Relaxed structures from a DFT study of an N dangling bond (backed by two Si) near the interface of Si3N4 on Si(001)

They can include metastable forms and reference structures, such as a clean host or a free molecule. Learned potentials proposed many of the starting structures, and made any amorphous part.

A reaction's end (H19N72Si163, net moment 1 μB), relaxed in r2SCAN:
254
Lattice="11.5491 0 0 0 11.5491 0 0.5542 0.4135 28.1478" pbc="T T T"
H 7.268 2.58 0.002
Si 6.567 8.957 0.028
N 6.944 3.553 0.072
N 6.564 10.647 0.118
N 11.547 4.855 0.316
N 4.084 3.91 0.476
N 4.164 0.228 0.566
Si 9.736 0.436 0.81
Si 9.727 8.463 0.943
Si 10.057 4.51 0.996
Si 2.522 3.409 1.135
Si 5.685 3.807 1.228
Si 2.556 11.503 1.224
Si 2.805 7.706 1.297
Si 5.651 11.418 1.408
Si 5.207 7.834 1.526
Si 9.942 2.335 2.264
Si 2.096 5.638 2.278
Si 9.761 6.397 2.361
Si 5.881 5.818 2.514
Si 9.638 10.171 2.499
Si 6 1.913 2.584
Si 2.17 9.616 2.566
Si 2.263 1.78 2.714
Si 5.713 9.671 2.919
Si 0.183 6.025 3.668
Si 0.198 2.122 3.798
Si 8.028 2.133 3.755
Si 7.876 6.042 3.766
Si 0.108 9.863 3.765
Si 3.939 5.768 3.863
Si 7.817 9.837 3.954
Si 4.145 1.919 4.055
Si 3.84 9.722 4.215
Si 0.178 4.095 5.107
Si 7.924 4.071 5.119
Si 0.162 7.901 5.132
Si 0.167 0.202 5.204
Si 7.886 0.248 5.245
Si 7.85 7.875 5.245
Si 4.039 3.928 5.287
Si 3.947 7.684 5.311
Si 4.006 0.107 5.493
Si 9.825 4.049 6.516
Si 9.809 0.163 6.607
Si 2.061 4.021 6.559
Si 6.011 4.025 6.555
Si 2.019 7.83 6.606
Si 5.925 7.825 6.599
Si 9.809 7.847 6.55
Si 2.015 0.186 6.692
Si 6.005 0.168 6.695
Si 9.809 2.141 7.917
Si 9.808 5.939 7.938
Si 2.035 2.143 7.983
Si 5.971 2.139 7.977
Si 2.049 5.92 7.958
Si 5.96 5.92 7.96
Si 5.966 9.739 7.981
Si 2.064 9.751 7.974
Si 9.805 9.754 7.956
Si 4.003 2.147 9.293
Si 7.904 2.143 9.314
Si 11.684 2.142 9.348
Si 4.003 5.948 9.286
Si 7.882 5.94 9.312
Si 11.708 5.925 9.338
Si 7.881 9.727 9.342
Si 4.014 9.759 9.309
Si 11.715 9.734 9.354
Si 4.012 0.176 10.591
Si 7.887 0.176 10.601
Si 11.713 0.168 10.625
Si 3.993 4.062 10.68
Si 7.876 4.058 10.714
Si 11.712 4.053 10.742
Si 4.009 7.835 10.702
Si 7.867 7.809 10.742
Si 11.724 7.808 10.749
Si 5.945 0.216 11.92
Si 2.101 0.199 11.956
Si 5.91 4.08 12.042
Si 9.795 11.666 11.965
Si 2.107 4.075 12.097
Si 9.793 4.066 12.091
Si 2.116 7.824 12.125
Si 5.913 7.822 12.102
Si 9.793 7.778 12.11
Si 5.878 2.121 13.311
Si 9.803 2.054 13.266
Si 2.072 9.851 13.331
Si 5.972 9.866 13.277
Si 2.143 2.098 13.351
Si 9.792 9.754 13.355
Si 2.138 5.926 13.603
Si 5.878 5.907 13.561
Si 9.799 5.913 13.595
Si 7.85 2.018 14.528
Si 11.726 2.021 14.593
Si 4.043 10.019 14.575
Si 7.858 9.736 14.677
Si 11.706 9.777 14.714
Si 4.023 2.191 14.791
Si 7.808 5.843 14.921
Si 11.761 5.922 14.988
Si 4.024 5.923 15.118
Si 7.849 11.718 15.922
Si 4.121 8.219 15.977
Si 11.642 11.725 16.02
Si 4.012 0.28 16.128
Si 7.869 3.741 16.077
Si 11.721 3.79 16.097
Si 7.769 7.865 16.148
Si 11.842 7.977 16.245
Si 3.997 3.805 16.574
H 9.617 9.79 17.117
Si 9.684 0.682 17.28
Si 9.801 3.155 17.282
Si 9.743 8.302 17.301
Si 2.361 8.681 17.402
Si 6.03 11.703 17.39
Si 1.991 11.789 17.404
Si 5.907 8.53 17.47
Si 6.175 3.221 17.645
Si 1.811 3.311 17.735
N 6.074 10.134 18.182
N 2.112 10.249 18.262
N 1.627 1.644 18.484
N 6.285 1.553 18.454
N 2.773 7.436 18.554
N 5.658 7.379 18.747
H 6.387 6.674 18.817
N 9.815 3.996 18.872
N 6.656 4.34 18.943
N 1.345 4.526 18.943
H 11.587 7.184 18.903
H 6.807 10.099 18.903
N 4.024 5.101 19.44
Si 4.183 6.834 19.416
N 11.133 9.9 19.439
Si 9.93 11.165 19.397
Si 1.356 7.334 19.546
Si 9.823 8.722 19.603
Si 8.234 4.07 19.668
Si 11.34 4.249 19.763
Si 1.246 10.153 19.797
Si 0.786 1.374 20.057
N 8.743 10.086 20.099
N 10.671 0.879 20.226
Si 6.424 1.691 20.215
Si 5.378 4.308 20.193
Si 2.479 4.893 20.272
H 10.051 1.658 20.421
N 7.834 2.624 20.612
N 1.634 8.735 20.555
N 5.112 2.71 20.694
N 0.52 2.932 20.671
N 1.751 6.333 20.821
N 1.596 11.54 20.809
H 4.009 10.262 20.868
N 9.298 7.77 20.971
H 6.119 8.662 21.039
N 8.4 5.055 21.078
N 4.164 7.174 21.191
N 10.959 5.076 21.267
N 5.997 0.566 21.498
Si 2.585 7.725 21.533
H 6.523 5.798 21.616
Si 8.347 9.229 21.578
N 5.786 5.106 21.674
Si 9.601 6.161 21.672
N 6.623 9.226 21.723
N 3.098 4.38 21.824
N 3.994 10.402 21.88
Si 8.311 3.597 21.991
Si 11.262 3.501 22.057
Si 4.892 1.803 22.151
Si 4.29 5.706 22.231
Si 2.66 11.481 22.23
Si 5.706 10.578 22.287
N 3.176 1.584 22.365
N 9.796 2.785 22.376
H 11.624 8.755 22.473
H 11.034 11.582 22.789
Si 2.511 3.115 22.852
N 11.321 7.969 23.038
N 2.421 8.067 23.119
N 0.826 3.065 23.241
N 8.972 9.564 23.195
N 9.286 6.44 23.4
N 8.008 3.823 23.703
N 8.232 0.958 23.842
N 5.46 2.044 23.802
Si 9.822 8.112 23.799
N 2.104 10.841 23.797
N 10.899 11.536 23.798
Si 9.118 2.426 23.9
N 4.221 5.941 23.939
Si 1.111 7.429 23.942
N 6.061 10.829 23.998
N 1.353 5.787 24.142
H 4.438 7.917 24.247
Si 9.237 11.094 24.16
Si 2.674 9.251 24.309
Si 6.601 0.889 24.434
N 3.092 3.527 24.39
Si 8.402 5.346 24.468
H 0.598 5.295 24.614
N 4.311 8.826 24.682
Si 2.826 5.197 24.789
Si 0.802 11.539 24.766
Si 11.996 2.755 24.87
N 7.047 6.304 24.885
Si 5.505 5.632 25.031
N 10.284 2.526 25.075
Si 4.484 2.79 25.063
N 1.418 8.454 25.316
Si 5.571 9.765 25.278
N 1.305 1.478 25.527
N 10.083 8.461 25.501
N 5.261 4.125 25.801
N 8.808 10.861 25.839
N 11.953 4.065 25.982
N 9.138 4.917 25.997
N 11.884 10.713 26.137
N 6.597 1.018 26.182
N 3.952 1.684 26.269
Si 10.299 3.728 26.265
N 6.995 8.84 26.272
Si 11.67 9.027 26.259
Si 8.819 9.249 26.329
Si 6.787 7.072 26.447
N 2.826 5.309 26.525
H 11.17 6.873 26.547
N 4.785 10.56 26.535
N 5.215 6.505 26.59
Si 2.346 1.68 26.916
Si 8.015 0.396 27.024
Si 5.063 0.621 26.991
H 4.053 10.029 26.988
Si 4.458 5.045 27.084
H 11.598 6.692 27.143
Si 1.437 4.531 27.26
H 10.101 3.235 27.631
Si 8.646 5.112 27.679
N 7.826 6.596 27.69
Si 12.012 11.068 27.813
N 9.053 1.306 27.924
N 2.164 3.108 27.921
H 2.99 8.34 28.018
N 8.855 9.02 28.044
N 11.611 9.267 28.026
N 2.061 11.847 27.976
H 8.409 7.34 28.065

A reaction's end (H19N72Si163, net moment 1 μB), relaxed in r2SCAN:
254
Lattice="11.5491 0 0 0 11.5491 0 0.5542 0.4135 28.1478" pbc="T T T"
Si 6.561 8.95 0.036
N 6.905 3.533 0.052
N 6.56 10.64 0.12
N 11.437 4.855 0.226
N 4.069 3.91 0.472
N 4.163 0.226 0.566
Si 9.727 0.451 0.812
Si 9.998 4.506 0.976
Si 9.717 8.475 0.952
Si 2.501 3.426 1.126
Si 5.666 3.798 1.225
Si 2.552 11.519 1.225
Si 2.858 7.752 1.333
Si 5.65 11.417 1.409
Si 5.24 7.839 1.568
Si 9.925 2.343 2.273
Si 2.104 5.668 2.268
Si 9.763 6.4 2.356
Si 5.89 5.806 2.521
Si 9.638 10.184 2.506
Si 5.992 1.913 2.589
Si 2.179 9.646 2.589
Si 2.255 1.799 2.71
Si 5.728 9.688 2.938
Si 0.185 6.035 3.66
Si 0.19 2.129 3.797
Si 8.018 2.138 3.764
Si 7.883 6.042 3.772
Si 0.109 9.873 3.772
Si 3.942 5.775 3.861
Si 7.827 9.851 3.969
Si 4.136 1.927 4.056
Si 3.85 9.741 4.231
Si 0.179 4.104 5.103
Si 7.924 4.076 5.128
Si 0.16 7.907 5.131
Si 0.166 0.212 5.209
Si 7.851 7.881 5.247
Si 7.886 0.26 5.26
Si 4.036 3.936 5.288
Si 3.947 7.693 5.31
Si 4.006 0.124 5.505
Si 9.829 4.056 6.518
Si 9.81 0.173 6.616
Si 2.058 4.027 6.56
Si 6.008 4.033 6.558
Si 2.018 7.835 6.605
Si 5.925 7.831 6.6
Si 9.809 7.852 6.553
Si 2.012 0.194 6.697
Si 6.005 0.179 6.705
Si 9.812 2.15 7.922
Si 9.809 5.944 7.94
Si 2.034 2.151 7.987
Si 5.97 2.15 7.983
Si 2.048 5.926 7.958
Si 5.958 5.928 7.962
Si 5.964 9.746 7.982
Si 2.062 9.756 7.975
Si 9.805 9.76 7.958
Si 4.002 2.153 9.297
Si 7.905 2.152 9.317
Si 7.882 5.946 9.313
Si 11.708 5.93 9.339
Si 4.001 5.954 9.288
Si 7.88 9.732 9.343
Si 4.012 9.763 9.31
Si 11.685 2.149 9.354
Si 11.714 9.738 9.356
Si 4.011 0.181 10.592
Si 7.887 0.182 10.6
Si 11.713 0.172 10.627
Si 3.992 4.068 10.683
Si 7.876 4.065 10.717
Si 11.712 4.06 10.745
Si 4.008 7.84 10.704
Si 7.867 7.815 10.742
Si 11.723 7.813 10.751
Si 5.945 0.22 11.919
Si 2.1 0.202 11.958
Si 5.91 4.084 12.043
Si 9.794 11.67 11.965
Si 2.107 4.079 12.1
Si 9.793 4.071 12.093
Si 2.114 7.828 12.127
Si 5.913 7.825 12.102
Si 9.792 7.781 12.11
Si 5.878 2.125 13.31
Si 9.802 2.057 13.265
Si 2.07 9.854 13.332
Si 5.972 9.869 13.275
Si 2.142 2.101 13.353
Si 9.792 9.757 13.354
Si 2.137 5.93 13.606
Si 5.878 5.911 13.562
Si 9.799 5.917 13.595
Si 7.849 2.02 14.527
Si 11.724 2.023 14.593
Si 4.044 10.022 14.573
Si 7.858 9.738 14.676
Si 11.704 9.779 14.714
Si 4.023 2.194 14.79
Si 7.807 5.846 14.921
Si 11.759 5.925 14.989
Si 4.024 5.926 15.118
Si 7.848 11.72 15.921
Si 4.121 8.221 15.975
Si 11.639 11.726 16.021
Si 4.013 0.281 16.126
Si 7.869 3.742 16.076
Si 11.719 3.792 16.095
Si 7.769 7.867 16.147
Si 11.838 7.98 16.246
Si 3.998 3.807 16.573
H 9.61 9.791 17.124
Si 9.681 0.681 17.285
Si 9.8 3.155 17.281
Si 9.739 8.304 17.306
Si 2.36 8.681 17.397
Si 6.03 11.703 17.388
Si 1.99 11.79 17.399
Si 5.907 8.532 17.468
Si 6.176 3.222 17.643
Si 1.811 3.312 17.73
N 6.074 10.135 18.181
N 2.111 10.249 18.256
N 1.628 1.644 18.478
N 6.286 1.553 18.451
N 2.774 7.435 18.548
N 5.659 7.378 18.743
H 6.388 6.672 18.81
N 9.814 3.999 18.869
N 6.658 4.34 18.942
N 1.344 4.527 18.937
H 11.586 7.182 18.898
H 6.803 10.099 18.905
N 4.026 5.1 19.434
Si 4.183 6.833 19.41
N 11.132 9.896 19.438
Si 9.928 11.161 19.403
Si 1.357 7.333 19.54
Si 9.823 8.719 19.611
Si 8.235 4.071 19.668
Si 11.34 4.25 19.759
Si 1.246 10.152 19.79
Si 0.787 1.372 20.049
N 8.749 10.082 20.121
N 10.674 0.877 20.224
Si 6.428 1.688 20.212
Si 5.379 4.307 20.189
Si 2.479 4.894 20.264
H 10.053 1.657 20.413
N 1.635 8.734 20.547
N 7.837 2.621 20.608
N 5.117 2.709 20.692
N 0.517 2.93 20.661
N 1.75 6.333 20.815
N 1.597 11.54 20.8
H 4.014 10.253 20.862
N 9.3 7.763 20.978
H 6.134 8.659 21.039
N 8.401 5.051 21.081
N 4.163 7.173 21.185
N 10.96 5.072 21.266
N 6.002 0.562 21.494
Si 2.585 7.725 21.526
H 6.523 5.798 21.612
Si 8.355 9.217 21.598
N 5.786 5.106 21.67
Si 9.604 6.155 21.678
N 6.629 9.217 21.733
N 3.097 4.379 21.814
N 3.998 10.399 21.873
Si 11.26 3.494 22.049
Si 8.31 3.591 21.99
Si 4.896 1.798 22.147
Si 4.289 5.705 22.224
Si 2.665 11.482 22.217
Si 5.71 10.573 22.284
N 3.181 1.583 22.351
N 9.796 2.778 22.375
H 11.603 8.76 22.487
Si 2.513 3.111 22.838
H 11.028 11.58 22.783
N 11.314 7.959 23.038
N 2.42 8.073 23.111
N 0.828 3.056 23.227
N 8.976 9.539 23.226
N 9.289 6.422 23.41
N 8.002 3.81 23.702
N 8.235 0.942 23.846
N 5.46 2.033 23.8
Si 9.829 8.083 23.826
N 2.11 10.851 23.786
N 10.901 11.528 23.793
Si 9.116 2.415 23.898
N 4.217 5.941 23.93
Si 1.113 7.435 23.936
N 6.062 10.821 23.995
N 1.355 5.794 24.139
H 4.432 7.917 24.244
Si 9.241 11.081 24.169
Si 2.675 9.261 24.295
Si 6.602 0.879 24.433
N 3.098 3.523 24.372
Si 8.394 5.332 24.471
H 0.596 5.299 24.603
N 4.306 8.825 24.682
Si 2.825 5.189 24.776
Si 0.809 11.548 24.755
Si 11.99 2.751 24.853
N 7.043 6.301 24.884
Si 5.499 5.63 25.023
N 10.28 2.516 25.073
Si 4.484 2.787 25.056
N 1.402 8.487 25.292
Si 5.568 9.762 25.278
N 1.313 1.487 25.516
N 10.108 8.398 25.55
N 5.263 4.121 25.79
N 8.819 10.833 25.847
N 11.947 4.068 25.946
N 9.124 4.905 26
N 11.881 10.74 26.133
N 6.598 1.006 26.18
N 3.951 1.696 26.278
Si 10.299 3.727 26.259
N 6.99 8.831 26.279
Si 11.668 9.061 26.257
Si 8.826 9.221 26.347
Si 6.773 7.066 26.447
N 2.825 5.28 26.51
N 4.778 10.563 26.529
N 5.2 6.501 26.581
Si 2.34 1.694 26.916
Si 5.06 0.622 26.991
H 4.056 10.028 26.993
Si 8.015 11.93 27.024
Si 4.453 5.034 27.074
Si 1.407 4.538 27.235
H 1.705 7.362 27.291
H 10.111 3.23 27.623
Si 8.61 5.093 27.674
N 7.801 6.583 27.695
H 1.187 7.109 27.758
Si 11.999 11.098 27.812
N 9.043 1.302 27.92
N 2.132 3.123 27.922
N 11.577 9.313 28.022
N 2.055 11.861 27.977
H 7.786 2.975 28.132
H 8.391 7.317 28.075
H 3.146 8.483 28.054
N 8.843 9.005 28.059

A reaction's end (H19N72Si163, net moment 1 μB), relaxed in r2SCAN:
254
Lattice="11.5491 0 0 0 11.5491 0 0.5542 0.4135 28.1478" pbc="T T T"
N 6.882 3.552 0.028
Si 6.593 8.95 0.022
N 11.131 8.921 0.076
N 6.568 10.642 0.125
N 11.458 4.936 0.186
N 4.054 3.92 0.473
N 4.16 0.213 0.572
Si 9.731 0.466 0.768
Si 9.937 4.524 0.994
Si 9.731 8.509 1
Si 2.499 3.439 1.149
Si 5.659 3.806 1.212
Si 2.555 11.507 1.241
Si 2.82 7.721 1.319
Si 5.651 11.41 1.405
Si 5.226 7.843 1.534
Si 9.953 2.35 2.246
Si 2.125 5.659 2.33
Si 9.769 6.398 2.382
Si 5.887 5.818 2.508
Si 9.611 10.216 2.537
Si 5.997 1.916 2.574
Si 2.157 9.623 2.582
Si 2.275 1.795 2.72
Si 5.71 9.678 2.933
Si 8.026 2.165 3.745
Si 0.187 6.047 3.69
Si 0.206 2.143 3.796
Si 7.875 6.057 3.772
Si 0.093 9.88 3.776
Si 3.964 5.775 3.883
Si 7.8 9.872 3.983
Si 4.154 1.933 4.061
Si 3.832 9.738 4.223
Si 0.182 4.111 5.117
Si 7.923 4.09 5.127
Si 0.164 7.919 5.149
Si 0.163 0.221 5.208
Si 7.881 0.285 5.257
Si 4.046 3.934 5.303
Si 3.953 7.698 5.321
Si 7.848 7.891 5.251
Si 4.005 0.122 5.5
Si 9.826 4.061 6.52
Si 9.806 0.182 6.612
Si 2.064 4.032 6.567
Si 6.016 4.037 6.568
Si 2.021 7.847 6.613
Si 5.928 7.842 6.607
Si 9.806 7.861 6.557
Si 2.013 0.205 6.695
Si 6.002 0.192 6.705
Si 9.809 2.155 7.925
Si 9.808 5.95 7.942
Si 2.036 2.156 7.991
Si 5.969 2.155 7.992
Si 2.053 5.933 7.962
Si 5.962 5.934 7.967
Si 2.067 9.769 7.977
Si 5.969 9.757 7.984
Si 9.805 9.77 7.958
Si 4.002 2.16 9.302
Si 7.906 2.154 9.321
Si 11.709 5.936 9.339
Si 4.004 5.96 9.29
Si 7.884 5.95 9.316
Si 7.883 9.739 9.345
Si 4.016 9.773 9.31
Si 11.684 2.154 9.353
Si 11.715 9.745 9.355
Si 4.014 0.187 10.595
Si 7.889 0.185 10.604
Si 11.715 0.177 10.626
Si 3.993 4.074 10.684
Si 7.876 4.067 10.718
Si 11.714 4.064 10.744
Si 4.011 7.848 10.702
Si 7.87 7.819 10.743
Si 11.726 7.82 10.749
Si 5.947 0.224 11.921
Si 2.102 0.205 11.957
Si 5.91 4.088 12.044
Si 9.797 11.672 11.966
Si 2.108 4.083 12.099
Si 9.795 4.074 12.092
Si 2.118 7.831 12.125
Si 5.915 7.828 12.101
Si 9.795 7.783 12.11
Si 2.145 2.104 13.35
Si 5.879 2.127 13.309
Si 9.805 2.059 13.264
Si 2.073 9.857 13.328
Si 5.974 9.87 13.273
Si 9.795 9.759 13.352
Si 2.14 5.932 13.603
Si 5.879 5.913 13.56
Si 9.802 5.918 13.595
Si 7.85 2.021 14.526
Si 11.728 2.023 14.59
Si 4.046 10.022 14.571
Si 7.86 9.738 14.673
Si 11.708 9.778 14.711
Si 4.024 2.194 14.79
Si 7.809 5.844 14.919
Si 11.764 5.923 14.987
Si 4.026 5.924 15.118
Si 7.851 11.719 15.917
Si 4.124 8.22 15.969
Si 11.642 11.726 16.015
Si 4.016 0.281 16.123
Si 7.871 3.741 16.075
Si 11.723 3.789 16.093
Si 7.774 7.866 16.14
Si 11.843 7.979 16.239
Si 3.999 3.802 16.576
H 9.615 9.789 17.107
Si 9.685 0.68 17.278
Si 9.803 3.153 17.279
Si 9.745 8.302 17.298
Si 2.364 8.677 17.394
Si 6.033 11.7 17.389
Si 1.993 11.784 17.399
Si 5.91 8.526 17.462
Si 6.179 3.214 17.644
Si 1.812 3.3 17.732
N 6.079 10.13 18.174
N 2.113 10.244 18.251
N 6.289 1.547 18.451
N 1.629 1.634 18.478
N 2.776 7.419 18.529
N 5.657 7.365 18.726
H 6.397 6.674 18.815
N 9.817 3.99 18.866
N 6.66 4.332 18.938
N 1.344 4.512 18.935
H 11.59 7.164 18.878
H 6.805 10.093 18.902
N 4.025 5.083 19.426
Si 4.183 6.818 19.399
N 11.134 9.894 19.425
Si 9.929 11.156 19.393
Si 1.358 7.317 19.523
Si 9.825 8.716 19.601
Si 8.237 4.064 19.666
Si 11.341 4.239 19.762
Si 1.247 10.144 19.789
Si 0.788 1.36 20.056
N 8.743 10.076 20.091
N 10.671 0.872 20.215
Si 6.429 1.683 20.218
Si 5.38 4.297 20.187
Si 2.48 4.878 20.263
H 10.052 1.649 20.418
N 1.637 8.718 20.525
N 7.837 2.618 20.608
N 5.115 2.701 20.692
N 0.52 2.919 20.663
N 1.752 6.319 20.8
N 1.596 11.527 20.806
H 4.015 10.271 20.867
N 9.306 7.762 20.964
H 6.118 8.657 21.037
N 8.405 5.048 21.072
N 4.165 7.159 21.167
N 10.963 5.06 21.267
N 6.004 0.561 21.501
Si 2.584 7.713 21.511
H 6.523 5.793 21.605
Si 8.353 9.223 21.581
N 5.788 5.099 21.663
Si 9.607 6.154 21.672
N 6.626 9.22 21.718
N 3.096 4.367 21.816
N 3.999 10.404 21.88
Si 8.312 3.593 21.989
Si 11.262 3.481 22.053
Si 4.891 1.792 22.15
Si 4.29 5.698 22.217
Si 2.657 11.471 22.24
Si 5.712 10.57 22.291
N 3.177 1.575 22.355
N 9.793 2.773 22.376
H 11.62 8.771 22.505
Si 2.508 3.099 22.843
H 11.067 11.528 22.844
N 11.332 7.973 23.06
N 2.442 8.07 23.087
N 0.825 3.018 23.23
N 8.976 9.56 23.186
N 9.287 6.428 23.389
N 8.005 3.818 23.701
N 8.23 0.948 23.847
N 5.445 2.033 23.81
Si 9.827 8.103 23.824
N 2.114 10.83 23.804
N 10.904 11.5 23.849
Si 9.109 2.415 23.899
N 4.225 5.926 23.924
Si 1.143 7.448 23.95
N 6.075 10.826 23.997
N 1.364 5.79 24.099
H 4.501 7.922 24.188
Si 9.235 11.072 24.171
Si 2.718 9.239 24.291
Si 6.599 0.884 24.435
N 3.077 3.515 24.386
H 0.589 5.282 24.51
Si 8.407 5.346 24.461
N 4.362 8.817 24.644
Si 2.822 5.193 24.758
Si 0.797 11.43 24.832
Si 11.987 2.688 24.853
N 7.048 6.302 24.884
Si 5.505 5.629 25.024
N 10.272 2.505 25.076
Si 4.468 2.785 25.069
N 1.528 8.447 25.308
Si 5.589 9.764 25.28
N 10.041 8.411 25.498
N 1.261 1.416 25.574
N 5.248 4.124 25.796
N 11.966 4.04 25.919
N 8.806 10.861 25.854
N 9.136 4.906 25.998
N 6.575 1.011 26.185
Si 10.313 3.729 26.24
N 11.926 10.548 26.192
N 3.922 1.714 26.309
N 6.994 8.849 26.295
Si 8.858 9.24 26.33
Si 6.784 7.081 26.44
Si 11.787 8.766 26.438
N 2.82 5.309 26.504
N 4.757 10.566 26.511
N 5.212 6.504 26.583
Si 2.307 1.684 26.946
H 11.67 7.334 26.892
Si 5.037 0.62 26.989
H 4.026 10.027 26.956
Si 8.002 11.945 27.02
Si 4.453 5.049 27.074
Si 1.432 4.527 27.18
H 10.201 3.269 27.628
Si 8.605 5.103 27.666
N 7.813 6.602 27.693
Si 12.011 11.044 27.827
N 9.012 1.338 27.929
N 2.083 3.145 27.957
H 8.442 7.334 28.02
H 2.993 8.323 28.038
N 2.041 11.873 28.019
H 7.765 2.994 28.105
H 11.986 6.349 28.11
N 8.884 9.025 28.057
